Relaxed structures from a DFT study of the Ge vacancy at the Lomer edge dislocation in Ge (Fd-3m)

They can include metastable forms and reference structures, such as a clean host or a free molecule. Learned potentials proposed many of the starting structures, and made any amorphous part.

The defect in the dipole's cell (Ge559), relaxed in r2SCAN:
559
Lattice="19.962 -20.1924 -2.0262 19.9653 20.1924 1.9898 0 0 16.0607" pbc="T T T"
Ge 19.972 -18.023 -0.025
Ge 22.108 -16.588 -0.026
Ge 18.065 -16.544 -0.031
Ge 20.484 -12.268 -0.023
Ge 24.498 -12.264 -0.025
Ge 16.585 -12.206 -0.027
Ge 12.631 -12.148 -0.023
Ge 14.632 -10.801 -0.011
Ge 18.557 -10.787 -0.021
Ge 22.495 -10.815 -0.023
Ge 26.568 -10.838 -0.025
Ge 8.649 -6.775 -0.008
Ge 12.641 -6.774 -0.011
Ge 16.51 -6.617 -0.015
Ge 20.394 -6.484 -0.021
Ge 24.43 -6.436 -0.021
Ge 28.561 -6.288 -0.024
Ge 32.659 -6.289 -0.032
Ge 10.644 -5.476 -0.009
Ge 6.786 -5.266 -0.008
Ge 14.504 -5.266 -0.012
Ge 18.348 -5.061 -0.016
Ge 22.334 -5.024 -0.017
Ge 26.403 -4.936 -0.016
Ge 34.815 -4.936 -0.039
Ge 30.61 -4.749 -0.027
Ge 9.399 -1.307 -0.009
Ge 11.893 -1.308 -0.01
Ge 5.634 -0.818 -0.004
Ge 15.657 -0.817 -0.014
Ge 1.601 -0.738 -0.003
Ge 19.693 -0.739 -0.012
Ge 23.74 -0.673 -0.007
Ge 37.485 -0.674 -0.04
Ge 33.383 -0.498 -0.025
Ge 27.862 -0.45 0.021
Ge 31.981 2.972 1.749
Ge 34.214 3.974 1.94
Ge 19.67 -19.44 1.983
Ge 22.316 -15.154 1.981
Ge 18.319 -15.133 1.977
Ge 20.37 -13.7 1.979
Ge 24.413 -13.734 1.98
Ge 16.489 -13.575 1.978
Ge 10.644 -9.438 1.99
Ge 14.647 -9.446 1.986
Ge 18.558 -9.393 1.986
Ge 22.498 -9.36 1.984
Ge 26.57 -9.331 1.982
Ge 30.609 -9.322 1.978
Ge 8.635 -8.11 1.997
Ge 12.652 -8.11 1.993
Ge 16.574 -7.993 1.99
Ge 20.486 -7.912 1.987
Ge 24.5 -7.907 1.986
Ge 28.583 -7.811 1.981
Ge 10.644 -4.173 1.997
Ge 6.871 -3.904 2
Ge 14.419 -3.902 1.995
Ge 18.168 -3.64 1.989
Ge 22.157 -3.589 1.989
Ge 26.276 -3.468 1.99
Ge 34.943 -3.467 1.967
Ge 30.61 -3.207 1.979
Ge 8.872 -2.597 1.998
Ge 12.416 -2.598 1.998
Ge 5.192 -2.219 2.002
Ge 16.096 -2.217 1.993
Ge 20.047 -2.152 1.993
Ge 24.072 -2.098 1.994
Ge 37.144 -2.097 1.963
Ge 28.242 -1.931 1.986
Ge 32.974 -1.929 1.971
Ge 8.265 1.975 2.001
Ge 13.026 1.976 1.995
Ge 4.075 2.119 2.003
Ge 17.217 2.119 1.993
Ge 21.283 2.169 1.994
Ge 25.324 2.243 2.007
Ge 35.896 2.246 1.95
Ge 10.644 3.248 1.997
Ge 6.287 3.501 2
Ge 15.003 3.5 1.995
Ge 19.146 3.604 1.994
Ge 23.191 3.647 2
Ge 27.006 3.973 2.019
Ge 8.62 7.837 1.999
Ge 12.673 7.837 1.996
Ge 16.757 7.927 1.994
Ge 20.772 7.924 1.992
Ge 24.669 7.984 1.996
Ge 28.627 8.042 1.994
Ge 10.646 9.346 1.998
Ge 14.686 9.354 1.994
Ge 18.759 9.376 1.992
Ge 22.698 9.406 1.99
Ge 26.622 9.388 1.981
Ge 30.61 9.407 1.98
Ge 24.745 13.575 1.985
Ge 20.861 13.708 1.99
Ge 16.827 13.756 1.991
Ge 22.906 15.13 1.986
Ge 18.92 15.17 1.987
Ge 29.235 2.968 2.207
Ge 30.45 5.115 3.73
Ge 31.825 1.459 3.849
Ge 12.58 -12.188 3.919
Ge 33.357 -0.446 3.935
Ge 32.425 6.599 3.894
Ge 20.037 -18.03 3.989
Ge 22.144 -16.587 3.989
Ge 18.155 -16.547 3.988
Ge 20.476 -12.27 3.988
Ge 24.494 -12.265 3.988
Ge 16.572 -12.21 3.985
Ge 14.598 -10.834 3.958
Ge 18.547 -10.79 3.99
Ge 22.489 -10.817 3.989
Ge 26.564 -10.838 3.988
Ge 8.648 -6.777 4.004
Ge 12.639 -6.776 3.999
Ge 16.51 -6.615 3.994
Ge 20.394 -6.484 3.994
Ge 24.429 -6.436 3.992
Ge 28.559 -6.288 3.989
Ge 32.658 -6.288 3.981
Ge 10.643 -5.477 4.004
Ge 6.785 -5.267 4.007
Ge 14.503 -5.267 4.001
Ge 18.348 -5.06 3.997
Ge 22.334 -5.023 3.996
Ge 26.402 -4.936 3.995
Ge 34.814 -4.936 3.973
Ge 30.607 -4.75 3.984
Ge 9.396 -1.31 4.006
Ge 11.89 -1.309 4.006
Ge 5.631 -0.82 4.01
Ge 15.654 -0.817 3.999
Ge 1.598 -0.742 4.008
Ge 19.688 -0.74 3.998
Ge 23.733 -0.676 3.998
Ge 37.478 -0.671 3.964
Ge 27.836 -0.501 3.982
Ge 7.861 0.557 4.009
Ge 13.424 0.558 4.003
Ge 3.753 0.696 4.01
Ge 17.532 0.699 4.001
Ge 21.578 0.753 4.003
Ge 25.617 0.833 4.016
Ge 35.596 0.844 3.965
Ge 10.643 4.783 4.006
Ge 6.427 4.964 4.007
Ge 14.857 4.963 4.002
Ge 18.923 5.038 3.999
Ge 22.902 5.057 4.002
Ge 26.723 5.311 4.019
Ge 34.431 5.285 3.963
Ge 8.588 6.316 4.005
Ge 12.696 6.315 4.003
Ge 16.829 6.458 4.001
Ge 20.862 6.494 3.999
Ge 24.71 6.63 4.013
Ge 28.66 6.715 4.001
Ge 26.61 10.742 3.985
Ge 18.757 10.831 4
Ge 22.697 10.798 3.998
Ge 14.685 10.861 4.001
Ge 24.683 12.197 3.989
Ge 16.754 12.285 3.997
Ge 20.768 12.28 3.996
Ge 12.671 12.381 4.001
Ge 19.098 16.604 3.994
Ge 23.086 16.551 3.994
Ge 21.208 18.039 3.991
Ge 29.369 1.367 4.065
Ge 32.341 2.641 5.932
Ge 19.683 -19.44 5.997
Ge 22.331 -15.152 5.997
Ge 18.35 -15.128 5.995
Ge 20.389 -13.694 5.997
Ge 24.422 -13.731 5.997
Ge 16.512 -13.578 5.993
Ge 14.631 -9.466 5.971
Ge 10.646 -9.435 6.009
Ge 18.555 -9.397 5.997
Ge 22.496 -9.361 5.996
Ge 26.569 -9.332 5.996
Ge 30.608 -9.322 5.993
Ge 8.632 -8.111 6.011
Ge 12.653 -8.108 6.007
Ge 16.562 -8.007 5.987
Ge 20.483 -7.913 5.999
Ge 24.498 -7.907 5.998
Ge 28.582 -7.812 5.995
Ge 10.644 -4.177 6.013
Ge 6.87 -3.906 6.015
Ge 14.418 -3.905 6.01
Ge 18.166 -3.641 6.003
Ge 22.156 -3.587 6.002
Ge 26.276 -3.464 5.998
Ge 34.931 -3.45 5.964
Ge 30.607 -3.206 5.988
Ge 8.872 -2.6 6.014
Ge 12.415 -2.601 6.013
Ge 5.192 -2.22 6.018
Ge 16.094 -2.217 6.008
Ge 20.045 -2.151 6.007
Ge 24.072 -2.094 6.007
Ge 37.141 -2.09 5.973
Ge 28.247 -1.93 5.994
Ge 32.956 -1.904 5.954
Ge 8.271 1.975 6.015
Ge 13.015 1.975 6.01
Ge 4.1 2.117 6.017
Ge 17.185 2.117 6.008
Ge 21.206 2.16 6.011
Ge 25.164 2.233 6.019
Ge 36.041 2.237 5.976
Ge 10.642 3.245 6.013
Ge 6.299 3.501 6.014
Ge 14.985 3.501 6.011
Ge 19.1 3.606 6.01
Ge 23.084 3.644 6.013
Ge 26.84 3.918 6.011
Ge 34.36 3.918 5.969
Ge 30.574 4.236 5.971
Ge 8.617 7.837 6.013
Ge 12.671 7.836 6.011
Ge 16.754 7.927 6.008
Ge 20.768 7.923 6.007
Ge 24.658 7.991 6.019
Ge 28.617 8.074 6
Ge 10.644 9.346 6.011
Ge 14.684 9.354 6.008
Ge 18.756 9.376 6.006
Ge 22.689 9.411 6.01
Ge 26.606 9.4 5.991
Ge 30.604 9.42 5.989
Ge 24.744 13.575 5.997
Ge 20.86 13.707 6.005
Ge 16.826 13.756 6.004
Ge 22.905 15.129 5.999
Ge 18.92 15.169 6.001
Ge 28.843 2.614 6.087
Ge 31.849 1.328 7.945
Ge 20.048 -18.03 8.004
Ge 22.153 -16.586 8.004
Ge 18.169 -16.546 8.002
Ge 20.491 -12.264 8.006
Ge 24.501 -12.262 8.005
Ge 16.589 -12.207 8.001
Ge 12.659 -12.085 7.997
Ge 10.644 -10.765 8.021
Ge 14.66 -10.765 8.007
Ge 18.56 -10.788 8.006
Ge 22.5 -10.81 8.007
Ge 26.569 -10.836 8.005
Ge 8.648 -6.783 8.022
Ge 12.641 -6.781 8.019
Ge 16.501 -6.632 8.004
Ge 20.393 -6.484 8.006
Ge 24.429 -6.436 8.005
Ge 28.559 -6.29 8.002
Ge 32.658 -6.289 7.994
Ge 10.643 -5.482 8.021
Ge 6.786 -5.27 8.023
Ge 14.503 -5.269 8.017
Ge 18.341 -5.07 8.007
Ge 22.333 -5.022 8.01
Ge 26.402 -4.935 8.007
Ge 34.81 -4.928 7.977
Ge 30.608 -4.753 7.995
Ge 9.398 -1.311 8.02
Ge 11.891 -1.311 8.02
Ge 5.637 -0.821 8.025
Ge 15.65 -0.82 8.016
Ge 1.606 -0.743 8.024
Ge 19.681 -0.745 8.016
Ge 23.725 -0.682 8.018
Ge 37.489 -0.679 7.985
Ge 27.828 -0.545 8.02
Ge 33.383 -0.533 7.985
Ge 7.865 0.557 8.023
Ge 13.422 0.558 8.017
Ge 3.761 0.697 8.025
Ge 17.525 0.698 8.016
Ge 21.565 0.751 8.018
Ge 25.603 0.833 8.023
Ge 35.612 0.836 7.981
Ge 10.645 4.783 8.02
Ge 6.434 4.965 8.022
Ge 14.854 4.964 8.018
Ge 18.918 5.041 8.016
Ge 22.897 5.063 8.019
Ge 26.741 5.273 8.021
Ge 34.466 5.274 7.978
Ge 30.599 5.48 8.012
Ge 8.592 6.317 8.021
Ge 12.695 6.316 8.019
Ge 16.826 6.461 8.017
Ge 20.859 6.498 8.018
Ge 24.731 6.615 8.022
Ge 28.608 6.777 8.025
Ge 32.592 6.774 7.98
Ge 26.603 10.749 8.002
Ge 18.755 10.83 8.014
Ge 22.693 10.801 8.017
Ge 14.684 10.861 8.015
Ge 24.677 12.202 8.005
Ge 16.753 12.284 8.011
Ge 20.764 12.281 8.014
Ge 12.67 12.381 8.014
Ge 23.088 16.545 8.011
Ge 19.096 16.607 8.006
Ge 21.209 18.038 8.007
Ge 29.359 1.314 8.069
Ge 19.687 -19.44 10.011
Ge 22.337 -15.152 10.013
Ge 18.358 -15.127 10.01
Ge 20.396 -13.693 10.012
Ge 24.426 -13.731 10.012
Ge 16.523 -13.576 10.007
Ge 10.644 -9.435 10.033
Ge 14.652 -9.441 10.029
Ge 18.563 -9.39 10.013
Ge 22.503 -9.355 10.016
Ge 26.572 -9.329 10.013
Ge 30.61 -9.32 10.009
Ge 8.634 -8.11 10.035
Ge 12.656 -8.109 10.031
Ge 16.578 -7.989 10.025
Ge 20.49 -7.907 10.016
Ge 24.506 -7.899 10.019
Ge 28.584 -7.808 10.013
Ge 10.645 -4.177 10.028
Ge 6.873 -3.907 10.03
Ge 14.419 -3.907 10.026
Ge 18.163 -3.649 10.018
Ge 22.153 -3.591 10.02
Ge 26.268 -3.482 10.024
Ge 34.95 -3.48 9.994
Ge 30.61 -3.225 10.009
Ge 8.873 -2.6 10.028
Ge 12.416 -2.602 10.027
Ge 5.195 -2.22 10.032
Ge 16.095 -2.219 10.023
Ge 20.04 -2.158 10.022
Ge 24.068 -2.101 10.025
Ge 37.148 -2.098 9.993
Ge 28.239 -1.961 10.025
Ge 32.978 -1.96 9.992
Ge 8.275 1.975 10.03
Ge 13.015 1.975 10.025
Ge 4.106 2.117 10.032
Ge 17.185 2.117 10.023
Ge 21.205 2.161 10.025
Ge 25.162 2.229 10.03
Ge 36.057 2.232 9.989
Ge 32.382 2.609 9.951
Ge 10.644 3.246 10.028
Ge 6.304 3.501 10.029
Ge 14.985 3.501 10.026
Ge 19.1 3.606 10.025
Ge 23.085 3.645 10.027
Ge 26.836 3.918 10.032
Ge 34.381 3.919 9.988
Ge 30.609 4.178 10.01
Ge 8.621 7.838 10.029
Ge 12.672 7.838 10.027
Ge 16.754 7.929 10.025
Ge 20.765 7.927 10.025
Ge 24.665 7.984 10.029
Ge 28.597 8.106 10.033
Ge 10.646 9.348 10.028
Ge 14.684 9.356 10.025
Ge 18.754 9.379 10.024
Ge 22.694 9.405 10.024
Ge 26.594 9.425 10.025
Ge 24.753 13.561 10.025
Ge 20.86 13.709 10.021
Ge 16.824 13.76 10.013
Ge 22.912 15.121 10.02
Ge 18.919 15.172 10.015
Ge 28.836 2.609 10.068
Ge 31.859 1.314 11.95
Ge 20.047 -18.031 12.019
Ge 22.153 -16.587 12.019
Ge 18.169 -16.546 12.016
Ge 20.489 -12.267 12.022
Ge 24.501 -12.264 12.021
Ge 16.596 -12.2 12.011
Ge 12.638 -12.118 12.031
Ge 10.65 -10.773 12.044
Ge 14.648 -10.79 12.04
Ge 18.565 -10.781 12.019
Ge 22.499 -10.813 12.022
Ge 26.57 -10.837 12.021
Ge 8.649 -6.777 12.043
Ge 12.641 -6.775 12.037
Ge 16.511 -6.617 12.034
Ge 20.395 -6.483 12.027
Ge 24.433 -6.431 12.033
Ge 28.561 -6.288 12.024
Ge 32.66 -6.289 12.015
Ge 10.643 -5.477 12.037
Ge 6.786 -5.266 12.04
Ge 14.504 -5.267 12.035
Ge 18.349 -5.061 12.032
Ge 22.336 -5.021 12.031
Ge 26.408 -4.928 12.041
Ge 34.814 -4.934 12.01
Ge 30.609 -4.753 12.023
Ge 9.399 -1.31 12.035
Ge 11.892 -1.311 12.035
Ge 5.638 -0.82 12.04
Ge 15.652 -0.82 12.031
Ge 1.609 -0.744 12.039
Ge 19.683 -0.746 12.03
Ge 23.729 -0.682 12.033
Ge 37.493 -0.68 12.001
Ge 27.836 -0.536 12.033
Ge 33.392 -0.544 11.998
Ge 7.867 0.558 12.038
Ge 13.424 0.558 12.032
Ge 3.763 0.697 12.039
Ge 17.528 0.698 12.03
Ge 21.568 0.75 12.031
Ge 25.607 0.832 12.037
Ge 35.616 0.835 11.995
Ge 10.647 4.783 12.036
Ge 6.438 4.965 12.037
Ge 14.857 4.964 12.034
Ge 18.923 5.041 12.033
Ge 22.905 5.062 12.035
Ge 26.754 5.273 12.042
Ge 34.479 5.273 11.999
Ge 30.623 5.481 12.008
Ge 8.595 6.317 12.036
Ge 12.698 6.317 12.034
Ge 16.83 6.46 12.033
Ge 20.865 6.497 12.033
Ge 24.742 6.613 12.037
Ge 28.627 6.771 12.042
Ge 32.612 6.779 11.996
Ge 18.756 10.835 12.031
Ge 22.699 10.797 12.032
Ge 14.686 10.863 12.032
Ge 24.692 12.186 12.043
Ge 16.752 12.292 12.027
Ge 20.769 12.281 12.029
Ge 12.672 12.384 12.032
Ge 23.09 16.549 12.024
Ge 19.101 16.604 12.024
Ge 21.212 18.038 12.02
Ge 29.369 1.326 12.073
Ge 26.622 10.725 12.059
Ge 32.375 2.613 13.931
Ge 19.674 -19.438 14.026
Ge 22.333 -15.154 14.03
Ge 18.355 -15.133 14.027
Ge 20.394 -13.697 14.03
Ge 24.424 -13.733 14.029
Ge 16.545 -13.561 14.017
Ge 14.644 -9.448 14.045
Ge 18.558 -9.394 14.032
Ge 22.499 -9.36 14.031
Ge 26.571 -9.331 14.029
Ge 30.609 -9.322 14.025
Ge 8.636 -8.111 14.049
Ge 12.653 -8.108 14.044
Ge 16.572 -7.995 14.041
Ge 20.486 -7.912 14.033
Ge 24.5 -7.907 14.034
Ge 28.584 -7.811 14.029
Ge 10.645 -4.173 14.044
Ge 6.872 -3.902 14.046
Ge 14.421 -3.903 14.042
Ge 18.171 -3.639 14.038
Ge 22.16 -3.585 14.039
Ge 34.943 -3.464 14.019
Ge 30.613 -3.206 14.029
Ge 8.874 -2.597 14.044
Ge 12.417 -2.599 14.044
Ge 5.194 -2.216 14.048
Ge 16.097 -2.216 14.039
Ge 20.049 -2.15 14.041
Ge 24.077 -2.092 14.045
Ge 37.145 -2.093 14.012
Ge 32.971 -1.93 14.024
Ge 8.276 1.975 14.046
Ge 13.019 1.975 14.04
Ge 4.106 2.116 14.047
Ge 17.191 2.117 14.039
Ge 21.216 2.16 14.039
Ge 25.178 2.233 14.042
Ge 36.055 2.235 14
Ge 10.646 3.245 14.043
Ge 6.304 3.501 14.045
Ge 14.99 3.5 14.041
Ge 19.108 3.605 14.04
Ge 23.098 3.643 14.041
Ge 34.377 3.92 14.009
Ge 8.622 7.837 14.044
Ge 12.675 7.837 14.042
Ge 16.761 7.928 14.041
Ge 20.779 7.923 14.041
Ge 24.682 7.982 14.044
Ge 10.648 9.347 14.043
Ge 14.689 9.355 14.04
Ge 18.763 9.377 14.039
Ge 22.707 9.403 14.039
Ge 24.744 13.578 14.036
Ge 20.86 13.709 14.037
Ge 16.827 13.758 14.039
Ge 22.905 15.133 14.034
Ge 18.92 15.172 14.033
Ge 10.646 -9.438 14.052
Ge 26.288 -3.451 14.054
Ge 28.262 -1.906 14.064
Ge 28.878 2.639 14.086
Ge 26.858 3.915 14.051
Ge 30.642 4.236 14.05
Ge 28.675 8.003 14.112
Ge 26.656 9.356 14.073
Ge 13.427 0.559 16.047
Ge 17.536 0.698 16.046
Ge 21.583 0.753 16.047
Ge 35.602 0.835 16.003
Ge 31.848 1.368 15.954
Ge 10.649 4.784 16.05
Ge 14.864 4.964 16.049
Ge 18.938 5.039 16.048
Ge 34.498 5.311 16.001
Ge 12.702 6.316 16.05
Ge 16.839 6.458 16.048
Ge 20.884 6.492 16.05
Ge 32.563 6.717 16.021
Ge 26.608 10.744 16.046
Ge 18.757 10.831 16.046
Ge 22.697 10.799 16.044
Ge 14.686 10.861 16.047
Ge 24.681 12.198 16.04
Ge 16.755 12.285 16.044
Ge 20.768 12.28 16.043
Ge 12.672 12.381 16.049
Ge 19.1 16.607 16.042
Ge 23.087 16.553 16.042
Ge 21.209 18.043 16.039
Ge 7.864 0.559 16.053
Ge 3.757 0.698 16.055
Ge 25.624 0.84 16.052
Ge 6.435 4.963 16.053
Ge 22.934 5.057 16.053
Ge 26.789 5.284 16.056
Ge 8.594 6.316 16.052
Ge 24.764 6.616 16.052
Ge 28.795 6.596 16.126
Ge 29.392 1.455 16.17
Ge 30.775 5.117 16.288
